Relaxed structures: amorphous Hf69Sr16Si15 oxide

A learned potential made each cell by melting and quenching, and DFT then relaxed it at 0 K.

A cell of the glass, with its volume free (Hf24O64Si5Sr6), relaxed in r2SCAN+rVV10:
99
Lattice="11.126 0 0 0 11.126 0 0 0 11.126" pbc="T T T"
O 5.104 1.92 0.122
O 2.737 7.301 0.28
O 5.311 4.535 0.672
O 5.768 7.329 1.022
Hf 8.305 10.27 1.08
O 7.569 1.12 1.192
O 3.79 9.825 1.179
Sr 10.067 2.24 1.438
Hf 6.559 3.058 1.391
Si 2.783 8.488 1.373
O 1.312 9.21 1.477
O 8.161 4.194 1.635
O 8.07 8.409 1.748
O 1.483 0.906 2.043
Si 6.662 7.78 2.301
Sr 4.081 5.624 2.512
O 2.633 3.43 2.618
O 9.695 10.923 2.609
O 10.861 4.232 2.719
O 3.415 8.051 2.805
Si 2.491 1.837 2.962
Hf 0.719 10.283 3.128
O 3.925 1.07 3.181
O 5.986 2.877 3.217
O 6.62 6.413 3.207
O 6.066 9.037 3.153
Hf 4.178 9.974 3.225
Hf 8.998 4.689 3.322
O 1.938 6.084 3.483
O 9.15 2.535 3.798
O 9.37 6.547 3.775
Hf 1.187 4.253 4.02
O 0.323 8.365 4.066
O 2.406 10.209 4.062
O 1.503 2.063 4.256
Hf 9.162 0.642 4.451
Si 1.363 7.168 4.561
Hf 5.527 1.639 4.677
O 4.673 4.694 4.825
O 5.36 10.759 4.801
Hf 9.437 8.128 4.944
O 11.094 11.103 4.904
O 8.304 9.913 4.981
O 7.774 4.576 5.052
Hf 6.249 5.952 5.174
O 5.062 7.651 5.2
O 7.399 1.456 5.395
O 0.519 6.035 5.408
O 10.82 3.702 5.498
O 2.383 7.808 5.644
Hf 6.329 9.167 5.678
O 7.623 7.452 5.772
O 2.083 3.755 5.988
Hf 0.761 1.804 6.101
O 4.433 2.154 6.219
Hf 8.855 3.31 6.164
O 9.856 1.502 6.269
Hf 3.992 4.19 6.658
O 10.227 8.121 6.686
Hf 3.845 7.397 6.95
O 5.287 5.828 7.037
O 2.14 0.739 7.059
Hf 0.575 4.913 7.102
O 4.691 9.248 7.082
Sr 1.102 9.544 7.071
Sr 8.284 0.32 7.514
O 9.573 4.835 7.53
O 2.687 5.607 7.499
O 7.111 9.442 7.571
O 7.913 2.863 7.827
O 0.567 2.957 7.899
Hf 3.799 1.215 8.11
Sr 8.452 7.457 8.136
O 4.468 3.22 8.442
O 5.902 0.678 8.505
O 2.618 7.947 8.536
O 10.601 10.693 8.513
Hf 5.539 9.678 8.923
O 0.689 5.372 9.102
O 3.766 10.636 9.189
Hf 8.621 4.02 9.318
O 5.753 7.763 9.325
O 2.688 2.021 9.693
O 4.282 5.52 9.703
Hf 2.418 6.302 9.655
O 8.791 1.094 9.752
Hf 0.862 3.222 9.833
O 7.743 5.768 9.75
Si 10.196 0.258 9.887
Hf 6.763 1.179 10.257
O 7.183 3.156 10.423
Hf 4.075 3.518 10.39
O 0.196 1.295 10.486
O 10.161 3.651 10.494
Hf 5.967 6.232 10.526
O 6.888 10.255 10.608
O 2.282 4.325 10.815
Sr 2.229 11.078 10.957
O 9.874 10.27 11.055

A cell of the glass, with its volume free (Hf24O63Si5Sr5), relaxed in r2SCAN+rVV10:
97
Lattice="10.8409 0 0 0 10.8409 0 0 0 10.8409" pbc="T T T"
O 6.487 9.142 0.071
Hf 7.295 5.777 0.267
Hf 4.585 8.474 0.348
O 0.268 9.547 0.308
O 8.767 4.283 0.449
O 0.098 6.214 0.434
O 2.559 7.936 0.46
O 3.971 2.711 0.594
O 0.18 3.374 0.685
O 6.355 4.074 0.817
O 8.129 0.108 0.921
O 5.477 6.627 0.935
Hf 4.515 4.672 0.973
Hf 2.123 10.029 1.121
Hf 1.957 2.457 1.317
O 2.421 4.844 1.418
O 0.735 0.814 1.548
Si 9.741 3.671 1.604
O 8.211 6.747 1.698
Hf 9.952 10.537 1.685
Sr 6.423 1.978 1.971
O 3.07 0.883 2.111
O 4.329 9.232 2.189
O 9.08 2.342 2.277
Hf 10.097 6.86 2.381
O 9.666 8.818 2.624
Sr 6.856 8.537 2.691
O 9.949 4.763 2.771
O 4.378 4.396 3.009
O 1.949 9.429 3.077
O 1.386 3.135 3.15
O 1.212 6.704 3.158
O 5.557 0.385 3.526
Hf 2.303 4.977 3.571
O 9.844 0.352 3.69
Hf 3.673 10.745 3.719
Si 9.117 1.767 3.852
O 7.282 4.534 3.991
O 7.59 1.641 4.222
O 9.426 6.764 4.373
O 5.968 7.052 4.411
Hf 5.475 5.18 4.518
O 3.429 6.322 4.514
Hf 2.198 7.985 4.451
O 9.906 2.834 4.792
Hf 9.054 4.863 4.773
O 1.766 0.704 4.941
O 6.925 9.364 4.947
Hf 1.188 2.598 5.07
O 3.077 3.313 5.121
O 3.749 9.163 5.165
Sr 9.604 9.222 5.152
O 0.916 4.932 5.261
Hf 6.403 0.506 5.414
O 4.199 0.689 5.738
Hf 5.528 8.253 5.94
O 1.15 8.783 5.93
O 5.364 4.577 6.393
O 6.146 2.127 6.519
O 8.256 0.164 6.59
O 8.385 4.858 6.637
Hf 2.374 10.62 6.654
Hf 4.25 2.726 6.757
O 3.833 7.203 6.93
O 0.935 3.119 7.044
O 6.34 6.954 7.227
Hf 1.338 5.131 7.293
O 6.124 9.777 7.338
O 3.208 4.575 7.521
O 8.63 8.49 7.513
Si 7.736 9.892 7.64
O 0.59 0.248 7.717
O 2.971 1.402 7.893
Hf 8.164 6.397 7.861
O 10.354 5.896 7.99
Hf 4.892 5.58 8.164
O 2.728 9.385 8.187
Si 3.226 7.887 8.262
Sr 7.415 2.759 8.373
O 1.911 6.962 8.649
Hf 0.762 1.978 8.658
O 4.922 2.92 8.728
Sr 0.065 8.775 8.808
O 9.859 2.907 9.046
O 6.738 5.22 9.035
O 8.05 10.437 9.167
O 4.478 7.637 9.26
O 1.263 4.515 9.373
Hf 4.051 1.464 9.821
Hf 10.173 4.817 9.818
O 8.742 6.455 9.792
O 3.845 5.314 10.029
O 1.981 1.657 10.233
O 6.08 0.946 10.335
Si 7.134 10.562 10.518
Hf 2.016 6.092 10.645
O 3.688 10.327 10.603

A cell of the glass, with its volume free (Hf24O64Si5Sr6), relaxed in r2SCAN+rVV10:
99
Lattice="10.9753 0 0 0 10.9753 0 0 0 10.9753" pbc="T T T"
Hf 2.573 5.981 0.306
Sr 3.79 9.937 0.403
Hf 2.07 2.751 0.647
O 4.478 5.979 0.573
Sr 10.366 0.269 0.709
O 9.444 2.64 0.807
O 6.939 6.718 1.014
O 10.176 8.873 1.048
O 1.681 7.578 1.092
Hf 8.14 8.326 1.134
Sr 5.64 1.802 1.67
O 6.976 9.725 1.825
O 2.091 4.776 1.876
O 3.421 2.464 2.05
O 6.179 4.346 2.049
O 4.592 8.402 2.113
O 0.905 2.044 2.179
O 9.968 4.911 2.302
Hf 5.384 6.68 2.468
Hf 10.032 2.855 2.695
O 8.899 7.446 2.75
O 4.064 10.905 2.736
O 9.667 0.81 2.856
O 7.941 2.699 3.097
Si 9.246 5.959 3.261
Sr 0.534 8.247 3.276
Si 6.986 3.967 3.418
Hf 2.642 1.202 3.482
Si 2.512 5.088 3.458
Hf 5.644 9.675 3.514
O 4.065 5.54 3.559
O 6.255 0.781 3.833
O 1.43 10.5 3.784
O 7.824 5.327 3.865
O 1.551 6.218 4.097
O 5.994 7.631 4.101
Hf 8.268 0.549 4.171
O 7.591 9.721 4.425
O 2.081 3.888 4.486
O 10.05 6.406 4.577
O 9.931 3.537 4.728
O 4.013 2.001 4.807
O 6.339 3.643 4.881
O 1.676 1.5 5.37
Hf 0.326 4.995 5.439
Sr 8.071 7.751 5.498
O 9.749 0.143 5.553
O 4.881 10.338 5.624
O 0.408 8.72 5.727
Hf 0.751 10.764 5.685
Hf 5.643 1.333 5.765
O 7.748 1.645 5.91
Hf 8.269 3.773 6.109
Sr 4.995 5.699 6.081
Hf 2.844 2.914 6.329
O 9.594 5.222 6.745
O 0.911 3.644 6.899
O 5.82 7.852 6.927
O 0.894 6.252 6.985
O 4.833 2.592 7.148
O 7.216 5.046 7.201
O 2.101 10.151 7.202
O 3.197 4.724 7.284
O 3.274 7.852 7.255
Hf 9.124 0.815 7.39
Hf 1.309 8.141 7.354
Hf 4.33 9.493 7.361
O 0.074 0.656 7.726
O 8.97 2.842 7.793
O 6.115 0.556 7.852
O 8.488 9.894 7.894
O 8.037 7.533 8.103
O 2.668 2.079 8.197
Hf 1.51 4.871 8.373
Si 6.363 7.605 8.415
Hf 8.804 5.545 8.58
O 10.712 8.825 8.596
Si 9.088 8.617 8.9
O 3.772 10.723 8.88
Hf 1.714 0.503 8.978
Hf 4.585 1.77 9.072
O 5.811 8.974 9.129
O 10.541 4.598 9.239
O 6.114 6.291 9.284
Hf 7.016 10.729 9.445
O 1.661 6.807 9.523
O 8.667 1 9.551
Hf 9.636 2.872 9.861
O 9.565 7.18 9.877
O 8.02 4.357 10.041
O 0.516 1.909 10.184
O 5.255 3.33 10.242
O 8.299 9.273 10.233
O 2.235 4.28 10.252
O 1.34 9.962 10.395
O 5.712 0.624 10.57
O 3.04 1.348 10.599
Hf 0.424 8.178 10.611
Hf 6.212 4.968 10.822

A cell of the glass, with its volume free (Hf24O65Si6Sr5), relaxed in r2SCAN+rVV10:
100
Lattice="11.0397 0 0 0 11.0397 0 0 0 11.0397" pbc="T T T"
O 10.593 9.625 0.08
O 8.394 0.022 0.222
O 7.792 5.97 0.218
O 4.356 0.444 0.349
O 7.26 2.212 0.441
O 6.014 9.389 0.405
Hf 7.011 4.16 0.734
Hf 4.216 5.6 0.717
O 2.874 7.091 0.689
Hf 7.355 7.914 0.697
O 2.698 4.581 1.471
Hf 1.404 6.236 1.8
O 6.413 0.414 1.937
O 0.014 4.761 1.872
O 9.063 8.16 1.902
O 9.971 2.378 1.965
O 1.079 10.88 2.016
Hf 8.169 1.479 2.147
O 5.655 5.221 2.1
Hf 10.705 9.512 2.118
Hf 4.666 10.581 2.137
O 7.712 3.653 2.546
O 1.01 8.071 2.634
O 6.981 7.336 2.719
O 9.249 10.811 2.704
Si 10.869 3.428 2.772
O 4.159 8.611 2.777
O 1.245 2.641 2.953
O 3.485 0.709 3.264
Si 8.504 7.897 3.456
O 2.508 6.12 3.609
Sr 3.349 3.577 3.703
Hf 1.335 0.762 3.804
Hf 6.923 5.202 3.803
Hf 2.456 8.059 4.145
O 7.838 1.356 4.245
O 8.825 6.466 4.234
Hf 5.642 8.322 4.173
O 9.949 8.684 4.197
O 5.498 10.355 4.185
O 10.484 3.882 4.288
O 7.627 8.974 4.373
O 5.595 3.818 4.522
O 2.089 10.03 4.638
Hf 8.873 10.697 4.745
O 10.771 0.225 4.941
O 5.965 6.507 4.992
O 8.042 4.115 5.203
Hf 3.915 10.889 5.287
O 2.362 1.607 5.372
O 4.039 8.45 5.431
Hf 6.564 2.409 5.494
Si 9.566 3.85 5.601
O 1.077 7.58 5.62
Hf 10.23 7.221 5.682
O 4.939 1.432 6.003
O 9.74 2.555 6.51
O 10.171 5.165 6.528
Sr 4.279 6.028 6.6
O 8.039 10.675 6.552
Sr 0.956 9.855 6.902
O 3.523 3.66 7.22
O 9.647 8.258 7.234
Hf 2.788 1.736 7.347
O 6.981 3.067 7.263
O 3.287 10.818 7.257
O 0.917 1.084 7.794
O 6.708 7.825 8.077
Hf 7.962 9.475 8.085
Si 10.504 5.212 8.207
Hf 10.189 1.796 8.303
O 5.608 5.159 8.39
O 0.653 6.272 8.443
O 3.809 7.532 8.366
Si 7.148 2.708 8.805
O 10.732 3.725 8.804
O 9.243 6.039 8.825
O 9.654 10.459 8.87
O 8.293 1.59 8.958
Hf 4.246 3.757 9.119
O 1.014 8.757 9.06
O 6.358 10.309 9.052
Hf 7.137 6.086 9.198
O 5.713 2.085 9.313
O 2.827 2.27 9.405
Hf 5.103 8.681 9.455
Hf 10.409 7.786 9.618
O 7.594 4.043 9.652
Hf 2.356 7.33 9.714
O 3.091 5.26 9.885
O 8.414 8.288 10.018
O 10.754 1.193 10.332
O 3.383 9.055 10.296
Sr 2.083 10.991 10.423
O 5.692 7.012 10.54
Si 9.774 10.915 10.458
Hf 6.291 0.524 10.777
Sr 1.121 3.399 10.893
O 5.17 4.027 10.963
O 0.402 6.847 11.017

A cell of the glass, with its volume free (Hf24O64Si5Sr6), relaxed in r2SCAN+rVV10:
99
Lattice="10.872 0 0 0 10.872 0 0 0 10.872" pbc="T T T"
O 3.32 6.881 0.016
O 4.235 4.524 0.063
Hf 1.21 7.01 0.225
Hf 1.491 3.511 0.315
Hf 6.318 4.613 0.257
O 1.195 9.041 0.331
O 5.616 6.579 0.734
Hf 2.9 10.236 0.743
O 7.247 10.66 0.663
O 4.713 0.417 0.816
O 5.949 2.676 0.949
Sr 8.219 7.366 1.002
O 2.884 2.402 1.074
O 10.726 3.398 1.325
O 8.005 4.846 1.274
O 1.945 5.248 1.526
O 8.44 1.957 1.556
O 9.686 9.718 1.773
Hf 3.968 5.975 1.915
Hf 6.638 1.118 1.993
O 1.685 0.172 2.118
O 0.48 7.306 2.173
O 2.786 8.716 2.296
Hf 9.047 3.623 2.43
O 5.239 4.633 2.561
Hf 0.707 9.36 2.571
O 4.901 7.51 3.011
Si 8.824 9.827 3.144
O 7.796 8.572 3.181
Hf 0.877 5.644 3.359
O 7.996 0.297 3.547
Sr 2.992 1.871 3.514
O 9.87 5.192 3.473
O 5.264 0.713 3.572
O 7.218 2.875 3.599
O 2.954 6.138 3.833
O 7.355 5.932 3.98
O 1.346 3.771 4.177
Hf 3.289 8.193 4.206
O 10.086 9.632 4.197
Hf 6.103 4.419 4.345
O 9.696 2.682 4.386
Hf 6.405 7.656 4.374
O 1.685 9.457 4.582
O 0.955 1.31 4.881
O 4.971 9.243 4.877
Si 5.146 -0.001 5.022
Si 0.345 2.8 5.011
O 4.282 3.672 5.031
O 0.697 6.71 5.044
Hf 8.03 1.725 5.123
O 5.267 6.208 5.333
Sr 9.191 6.572 5.465
O 3.877 0.516 5.844
Hf 0.336 10.496 5.798
O 6.53 0.377 5.872
Hf 3.591 5.358 5.877
O 7.418 8.337 6.039
O 9.234 0.391 6.218
O 3.049 7.531 6.222
O 7.075 3.166 6.251
O 0.228 3.27 6.54
O 7.45 5.883 7.028
Hf 1.17 7.127 6.956
O 0.019 8.861 7.034
Sr 4.685 2.32 7.231
Hf 7.749 10.063 7.187
O 2.101 5.279 7.387
O 1.332 0.424 7.494
O 4.619 4.752 7.519
O 10.431 6.02 7.563
Sr 3.503 9.715 7.881
O 5.962 9.291 7.962
Hf 7.367 4.231 8.092
Hf 0.153 4.268 8.215
Hf 6.86 7.371 8.247
O 8.59 8.559 8.44
O 9.162 3.657 8.66
O 7.554 0.317 8.795
O 4.826 6.882 8.919
O 1.471 7.81 8.913
Si 1.032 0.807 9.049
O 4.823 0.811 9.102
Hf 3.447 5.174 9.104
O 3.129 3.164 9.187
Hf 10.518 8.751 9.156
O 6.142 3.301 9.414
O 10.6 10.747 9.447
O 0.602 2.36 9.487
O 7.203 5.707 9.567
O 2.317 0.361 9.932
O 1.312 5.111 9.852
Hf 6.073 10.326 9.967
Sr 9.017 1.568 10.235
O 6.512 8.262 10.21
O 10.187 7.264 10.444
Si 4.903 7.58 10.429
O 4.243 9.11 10.366
Hf 4.396 2.223 10.551

A cell of the glass, with its volume free (Hf24O64Si5Sr6), relaxed in r2SCAN+rVV10:
99
Lattice="10.8165 0 0 0 10.8165 0 0 0 10.8165" pbc="T T T"
O 0.381 4.123 0.153
O 8.199 3.269 0.308
Hf 4.163 5.311 0.317
O 5.448 9.825 0.376
O 2.403 0.772 0.485
Hf 2.667 8.157 0.656
Hf 9.95 2.429 0.902
O 9.927 0.367 1
Hf 6.327 2.416 1.092
O 1.009 9.321 1.16
O 2.731 4.084 1.28
O 5.264 4.036 1.384
O 7.615 5.68 1.399
Hf 1.191 5.424 1.592
O 9.026 8.572 1.653
Si 4.99 10.261 1.813
O 7.425 0.852 1.906
O 3 6.527 1.906
O 4.711 1.092 1.951
O 0.987 2.233 2
O 10.072 5.995 2.147
O 3.525 9.582 2.162
Hf 10.473 9.945 2.542
Hf 2.597 0.971 2.664
O 9.695 3.327 2.728
Si 9.493 7.436 2.668
O 7.114 3.279 2.915
Hf 8.371 4.899 3.008
O 6.072 9.777 2.984
Si 7.287 0.04 3.299
O 10.737 8.133 3.468
O 1.328 4.869 3.566
O 1.069 0.023 3.675
O 8.774 10.355 3.726
Sr 3.831 4.772 3.84
O 8.439 6.918 3.804
Hf 0.459 3.17 4.05
O 2.284 2.315 4.161
O 5.47 6.628 4.19
Sr 4.076 8.569 4.442
O 3.603 0.243 4.523
O 6.781 0.896 4.593
Hf 6.76 2.95 4.807
O 4.877 2.762 4.983
O 7.449 4.876 5.017
O 10.041 4.39 5.134
O 2.833 6.71 5.296
Hf 6.93 6.95 5.337
Sr 0.387 6.663 5.37
Hf 1.862 0.453 5.683
O 6.306 8.922 5.763
O 0.212 1.732 5.901
O 1.141 9.399 6.009
Sr 8.996 0.229 6.056
Hf 4.732 1.045 6.106
O 8.003 2.643 6.355
Si 3.147 6.102 6.748
O 9.009 6.594 6.735
O 2.974 1.907 6.802
Hf 8.825 4.579 6.765
O 4.247 4.922 6.796
O 3.537 10.242 6.952
O 6.516 0.319 7.169
O 1.786 5.301 7.19
O 6.297 6.541 7.15
Si 6.681 9.5 7.242
O 8.254 9.179 7.507
O 5.334 2.405 7.63
O 3.534 7.384 7.737
Hf 2.061 8.943 7.742
O 10.385 4.023 7.892
Hf 0.137 2.045 8.013
Hf 3.599 3.464 8.059
O 0.611 7.419 8.069
O 1.091 0.135 8.166
O 9.098 1.322 8.332
Hf 7.252 2.17 8.374
O 7.743 4.104 8.524
Hf 9.376 7.703 8.519
O 5.776 9.105 8.516
O 1.681 3.148 8.772
Hf 5.529 7.113 8.847
Hf 0.881 5.372 9.049
Sr 4.343 0.236 9.474
O 2.993 5.048 9.496
O 9.7 5.962 9.561
O 7.539 7.308 9.571
O 10.014 9.274 9.635
O 2.351 9.297 9.739
O 3.944 2.655 9.936
O 5.814 5.329 9.867
O 6.536 1.443 10.099
O 0.235 1.715 10.106
Hf 7.849 5.327 10.278
Hf 0.634 10.481 10.287
O 4.276 7.324 10.548
Sr 7.818 9.87 10.722
Hf 2.092 2.702 10.768
O 1.336 6.696 10.796
